Relaxed crystal structures

CaVO3 (P-1), relaxed in r2SCAN+U:
{"group": "P-1", "cell": {"a": 5.226, "b": 5.305, "c": 5.373, "alpha": 60.49, "beta": 60.99, "gamma": 89.87}, "sites": [["Ca", "2i", 0.2438, 0.7398, 0.5033], ["V", "1a", 0, 0, 0], ["V", "1e", 0.5, 0.5, 0], ["O", "2i", 0.1987, 0.2994, 0.0154], ["O", "2i", 0.2308, 0.2893, 0.4999], ["O", "2i", 0.3164, 0.8304, 0.9518]]}

CaVO3 (C2/c), relaxed in r2SCAN+U:
{"group": "C2/c", "cell": {"a": 9.385, "b": 5.31, "c": 5.215, "beta": 123.98}, "sites": [["Ca", "4e", 0, 0.7411, 0.25], ["V", "4d", 0.25, 0.25, 0.5], ["O", "4e", 0, 0.291, 0.25], ["O", "8f", 0.2335, 0.9425, 0.2774]]}

VO2 (Imma), relaxed in r2SCAN+U:
{"group": "Imma", "cell": {"a": 3.571, "b": 3.862, "c": 9.57}, "sites": [["V", "4e", 0, 0.25, 0.1147], ["O", "4e", 0, 0.25, 0.3376], ["O", "4e", 0, 0.25, 0.9212]]}
